Relaxed surfaces of Ba4ThHf3O12 (P4/mnc)

Miller indices refer to the conventional cell with roughly a = 8.5 Å, c = 8.5 Å. A slab's termination, or an adsorbate's site, needn't be the most stable one. Unless it was free, the lattice is the bulk crystal's, which may come from another functional.

A (001) slab (16 Ba, 12 Hf, 48 O and 4 Th atoms), relaxed in r2SCAN with the first 40 atoms held:
80
Lattice="8.5051 0 0 0 8.5051 0 0 0 30.9423" pbc="T T F"
O 4.253 4.253 12.196
O 4.253 0 12.303
Ba 2.129 2.123 12.303
Ba 6.382 2.129 12.303
O 0 4.253 12.303
Ba 2.123 6.376 12.303
Ba 6.376 6.382 12.303
O 0 0 12.41
Hf 0 0 14.451
Hf 4.253 0 14.451
O 6.378 0.273 14.451
O 3.926 2.016 14.451
O 0.273 2.127 14.451
O 6.489 3.926 14.451
Hf 0 4.253 14.451
Th 4.253 4.253 14.451
O 2.016 4.58 14.451
O 8.232 6.378 14.451
O 4.58 6.489 14.451
O 2.127 8.232 14.451
O 0 0 16.492
O 4.253 0 16.599
Ba 2.129 2.123 16.599
Ba 6.382 2.129 16.599
O 0 4.253 16.599
Ba 2.123 6.376 16.599
Ba 6.376 6.382 16.599
O 4.253 4.253 16.705
Th 0 0 18.746
Hf 4.253 0 18.746
O 2.237 0.327 18.746
O 4.526 2.126 18.746
O 8.178 2.237 18.746
O 2.126 3.979 18.746
Hf 0 4.253 18.746
Hf 4.253 4.253 18.746
O 6.38 4.526 18.746
O 0.327 6.268 18.746
O 3.979 6.38 18.746
O 6.268 8.178 18.746
O 0 0 7.877
O 4.253 4.253 8.05
O 4.253 0 8.102
Ba 2.279 2.127 8.131
Ba 6.379 2.279 8.131
O 0 4.253 8.102
Ba 2.127 6.226 8.131
Ba 6.226 6.379 8.131
Th 0 0 10.078
Hf 4.253 0 10.131
O 4.584 2.142 10.11
O 2.142 3.921 10.11
Hf 0 4.253 10.131
Hf 4.253 4.253 10.112
O 6.363 4.584 10.11
O 3.921 6.363 10.11
O 2.242 0.43 10.16
O 8.076 2.242 10.16
O 0.43 6.263 10.16
O 6.263 8.076 10.16
O 4.253 0 20.856
O 0 4.253 20.856
O 4.253 4.253 20.902
O 0 0 21.012
Ba 2.167 2.161 20.983
Ba 6.344 2.167 20.983
Ba 2.161 6.338 20.983
Ba 6.338 6.344 20.983
Hf 4.253 0 22.811
Hf 0 4.253 22.811
Hf 0 0 22.924
O 6.372 0.023 22.926
O 4.227 2.04 22.907
O 0.023 2.133 22.926
O 6.465 4.227 22.907
O 2.04 4.278 22.907
O 8.483 6.372 22.926
O 4.278 6.465 22.907
O 2.133 8.483 22.926
Th 4.253 4.253 23.222

A (100) slab (16 Ba, 12 Hf, 48 O and 4 Th atoms), relaxed in r2SCAN:
80
Lattice="8.5051 0 0 0 8.5916 0 0 0 32.8117" pbc="T T F"
O 0.384 0 8.048
O 3.748 0 8.061
Ba 2.004 1.842 8.123
Ba 2.004 6.75 8.123
O 1.977 4.296 9.313
Hf 4.287 0 9.942
Th 4.308 4.296 9.941
Hf 8.372 0 9.966
O 6.339 0 10.066
O 4.096 2.098 10.113
O 0.111 2.193 10.088
O 0.111 6.399 10.088
O 4.096 6.494 10.113
O 2.099 0 10.319
Hf 0.078 4.296 10.267
O 6.547 4.296 10.281
O 8.298 0 12.078
Ba 6.357 2.083 12.106
O 3.997 4.296 12.104
Ba 6.357 6.508 12.106
O 4.436 0 12.23
Ba 2.176 2.01 12.164
O 0.413 4.296 12.165
Ba 2.176 6.582 12.164
O 6.403 4.296 13.936
O 2.241 0 14.133
O 4.277 2.156 14.25
Hf 4.279 4.296 14.224
O 4.277 6.436 14.25
Hf 4.278 0 14.273
Th 8.496 0 14.309
O 8.49 2.258 14.28
Hf 0.02 4.296 14.327
O 8.49 6.334 14.28
O 2.16 4.296 14.5
O 6.272 0 14.658
O 4.576 4.296 16.231
O 4.017 0 16.444
Ba 2.146 2.135 16.39
Ba 6.399 2.16 16.422
O 8.269 4.296 16.368
Ba 6.399 6.431 16.422
Ba 2.146 6.456 16.39
O 0.324 0 16.581
O 2.02 4.296 18.154
O 6.412 0 18.312
Hf 4.272 0 18.485
O 4.238 2.038 18.531
Hf 0.025 4.296 18.538
Th 4.244 4.296 18.503
O 4.238 6.554 18.531
Hf 0.026 0 18.588
O 0.025 2.14 18.562
O 0.025 6.451 18.562
O 6.494 4.296 18.679
O 2.151 0 18.875
O 4.666 0 20.647
Ba 6.429 2.286 20.648
O 0.183 4.296 20.582
Ba 6.429 6.306 20.648
O 8.25 0 20.708
Ba 2.104 2.212 20.706
O 4.046 4.296 20.734
Ba 2.104 6.379 20.706
O 2.295 0 22.531
Hf 4.331 0 22.545
O 6.351 4.296 22.493
O 4.364 2.103 22.724
O 8.348 2.198 22.699
O 2.087 4.296 22.745
O 8.348 6.394 22.699
O 4.364 6.489 22.724
Hf 4.12 4.296 22.845
Th 0.055 0 22.871
Hf 0.035 4.296 22.869
O 6.229 0 23.498
Ba 6.256 2.454 24.689
Ba 6.256 6.137 24.689
O 4.637 4.296 24.764
O 8.001 4.296 24.751

A (110) slab (16 Ba, 12 Hf, 48 O and 4 Th atoms), relaxed in r2SCAN with the first 32 atoms held:
80
Lattice="8.5916 0 0 0 12.0281 0 0 0 27.4812" pbc="T T F"
Th 0 0 12.217
O 2.255 0 12.217
Hf 4.296 0 12.217
O 6.337 0 12.217
Ba 2.148 3.007 12.213
Ba 6.444 3.007 12.213
Hf 0 6.014 12.217
O 2.041 6.014 12.217
Th 4.296 6.014 12.217
O 6.551 6.014 12.217
Ba 2.148 9.021 12.221
Ba 6.444 9.021 12.221
O 4.296 1.697 13.527
O 0 4.317 13.527
O 4.296 7.827 13.567
O 0 10.215 13.567
O 0 7.325 13.914
O 4.296 10.717 13.914
O 0 1.35 14.03
O 4.296 4.664 14.03
Ba 2.148 0.004 15.224
Ba 6.444 0.004 15.224
Hf 0 3.007 15.224
O 2.148 3.007 15.224
Hf 4.296 3.007 15.224
O 6.444 3.007 15.224
Ba 2.148 6.01 15.224
Ba 6.444 6.01 15.224
Hf 0 9.021 15.224
O 2.148 9.021 15.224
Hf 4.296 9.021 15.224
O 6.444 9.021 15.224
O 0 1.318 8.238
O 4.296 4.697 8.238
O 0 7.31 8.187
O 4.296 10.732 8.187
Ba 2.14 6.019 9.023
Ba 6.452 6.019 9.023
Ba 2.156 12.024 9.023
Ba 6.435 12.024 9.023
O 2.148 3.007 9.327
O 6.444 3.007 9.327
Hf 0 2.879 9.357
Hf 4.296 3.135 9.357
Hf 0 8.806 9.403
O 2.148 9.021 9.391
O 6.444 9.021 9.391
Hf 4.296 9.236 9.403
O 4.296 7.251 10.213
O 0 10.791 10.213
O 4.296 1.171 10.414
O 0 4.843 10.414
O 0 1.958 11.055
O 4.296 4.056 11.055
O 0 7.799 11.081
O 4.296 10.243 11.081
O 4.296 7.275 16.36
O 0 10.767 16.36
O 4.296 1.288 16.462
O 0 4.726 16.462
O 0 1.71 16.883
O 4.296 4.304 16.883
O 0 7.797 16.932
O 4.296 10.245 16.932
Hf 4.296 6.237 18.031
Hf 0 11.805 18.031
Ba 2.148 3.007 18.139
Ba 6.444 3.007 18.139
O 2.02 0.081 18.173
O 6.571 0.081 18.173
O 2.275 5.933 18.173
O 6.316 5.933 18.173
Ba 2.148 9.021 18.178
Ba 6.444 9.021 18.178
Th 4.296 0.124 18.396
Th 0 5.89 18.396
O 4.296 7.844 19.123
O 0 10.198 19.123
O 4.296 1.989 19.298
O 0 4.025 19.298

A (210) slab (24 Ba, 18 Hf, 72 O and 6 Th atoms), relaxed in r2SCAN with the first 52 atoms held:
120
Lattice="8.5916 0 0 0 19.0181 0 0 0 27.8712" pbc="T T F"
Th 0 3.804 11.656
O 2.255 3.804 11.656
Hf 4.296 3.804 11.656
O 6.337 3.804 11.656
O 4.296 8.216 11.704
Hf 0 13.313 11.656
O 2.148 13.313 11.656
Hf 4.296 13.313 11.656
O 6.444 13.313 11.656
O 0 17.823 11.779
O 4.296 11.363 12.265
O 0 1.657 12.364
Ba 2.148 6.658 12.603
Ba 6.444 6.658 12.603
Ba 2.148 16.161 12.606
Ba 6.444 16.161 12.606
O 4.296 2.023 12.852
O 0 11.534 12.851
O 0 14.507 13.313
O 4.296 4.999 13.436
Hf 0 0 13.558
O 2.148 0 13.558
Hf 4.296 0 13.558
O 6.444 0 13.558
Hf 0 9.509 13.558
O 2.041 9.509 13.558
Th 4.296 9.509 13.558
O 6.551 9.509 13.558
O 4.296 14.019 13.68
O 0 4.511 13.803
O 0 7.484 14.265
O 4.296 16.995 14.264
Ba 2.148 2.857 14.51
Ba 6.444 2.857 14.51
Ba 2.148 12.36 14.513
Ba 6.444 12.36 14.513
O 0 17.361 14.752
O 4.296 7.655 14.851
O 0 1.195 15.337
O 4.296 10.802 15.412
O 4.296 0.609 15.507
Hf 0 5.705 15.46
O 2.148 5.705 15.46
Hf 4.296 5.705 15.46
O 6.444 5.705 15.46
Th 0 15.214 15.46
O 2.255 15.214 15.46
Hf 4.296 15.214 15.46
O 6.337 15.214 15.46
O 0 10.216 15.583
O 4.296 3.756 16.069
O 0 13.068 16.168
O 4.296 15.474 8.142
O 0 6.308 8.29
Ba 2.031 4.85 8.863
Ba 6.56 4.85 8.863
Ba 2.211 14.138 9.022
Ba 6.381 14.138 9.022
O 4.296 9.52 9.219
O 0 0.058 9.322
O 0 3.444 9.476
Th 4.296 17.034 9.545
O 4.296 12.767 9.743
O 2.018 16.904 9.668
O 6.573 16.904 9.668
O 2.141 7.545 9.801
O 6.451 7.545 9.801
Hf 0 7.498 9.852
Hf 4.296 7.72 9.853
O 0 12.204 9.907
Hf 0 17.251 9.919
O 4.296 2.584 10.004
O 4.296 5.553 10.289
O 0 15.059 10.448
Ba 2.171 10.584 10.563
Ba 6.421 10.584 10.563
Ba 2.159 1.03 10.677
Ba 6.433 1.03 10.677
O 4.296 15.365 11.046
O 0 6.052 11.132
O 0 8.938 11.43
O 4.296 18.374 11.501
Ba 1.96 8.634 16.42
Ba 6.631 8.634 16.42
Ba 2.299 18.131 16.406
Ba 6.292 18.131 16.406
O 0 3.895 16.615
O 4.296 13.44 16.713
Hf 0 1.885 17.143
O 0 6.877 17.22
Hf 4.296 11.428 17.22
O 4.296 16.38 17.206
O 2.219 11.501 17.366
O 6.372 11.501 17.366
O 1.971 2.043 17.475
O 6.62 2.043 17.475
O 4.296 6.483 17.453
Hf 0 11.459 17.54
Th 4.296 1.965 17.72
O 0 15.895 17.709
O 0 18.882 17.907
O 4.296 9.462 17.958
Ba 2.124 4.815 18.337
Ba 6.468 4.815 18.337
O 0 9.524 18.314
O 4.296 18.837 18.446
Ba 2.136 14.171 18.47
Ba 6.456 14.171 18.47
Hf 4.296 7.77 18.903
O 0 12.749 18.975
Hf 0 17.298 19.009
O 4.296 3.591 19.087
Hf 4.296 16.895 19.121
O 2.033 17.005 19.301
O 6.559 17.005 19.301
O 2.41 7.463 19.455
O 6.182 7.463 19.455
Th 0 7.602 19.464
O 0 5.545 19.714
O 4.296 15.029 19.68
